Relaxed point defects in RhY6Ba6Pd24Zn8 (R3m)

Each is one defect in a periodic cell, named by the atoms that it adds and removes. Nearby atoms may have rearranged, and its site needn't be the most stable one. Unless it was free, the lattice is the bulk crystal's, which may come from another functional.

One interstitial H atom (Ba6HPd24RhY6Zn8), relaxed in r2SCAN with the lattice free:
46
Lattice="6.8111 3.9324 5.5854 -6.8111 3.9324 5.5854 0 -7.8648 5.5854" pbc="T T T"
Rh -0.003 0.01 0.798
Zn -0.003 0.01 3.717
Ba -0.003 -5.65 4.033
Ba -4.905 2.84 4.033
Ba 4.899 2.84 4.033
Pd -0.003 -2.642 4.635
Pd -2.299 1.335 4.635
Pd 2.293 1.335 4.635
Pd -2.298 -3.96 5.638
Pd 2.292 -3.96 5.638
Pd -4.589 0.007 5.638
Pd 4.583 0.007 5.638
Ba -1.876 -1.072 6.779
Ba 1.87 -1.072 6.779
Ba -0.003 2.173 6.779
Zn -0.003 -4.03 6.986
Zn -3.502 2.03 6.986
Zn 3.496 2.03 6.986
Y 2.19 -6.589 7.375
Pd -4.494 -2.583 7.386
Pd 4.488 -2.583 7.386
Y 6.808 1.41 7.375
Pd -0.003 5.195 7.386
Pd -2.179 -3.817 8.432
Pd 2.174 -3.817 8.432
Pd -4.405 0.038 8.432
Pd 4.399 0.038 8.432
Pd -2.228 3.808 8.432
Pd 2.223 3.808 8.432
H -0.003 0.01 8.922
Pd -0.003 -5.272 9.239
Pd -4.577 2.651 9.239
Pd 4.571 2.651 9.239
Zn -3.305 -1.896 9.769
Zn 3.299 -1.896 9.769
Zn -0.003 3.822 9.769
Y -0.003 -2.413 10.148
Y -2.101 1.221 10.148
Y 2.095 1.221 10.148
Pd -2.293 -3.882 11.223
Pd 2.288 -3.882 11.223
Pd -2.161 -1.236 11.947
Pd 2.155 -1.236 11.947
Pd -0.003 2.502 11.947
Zn -0.003 0.01 12.352
Y 4.615 -2.657 12.961
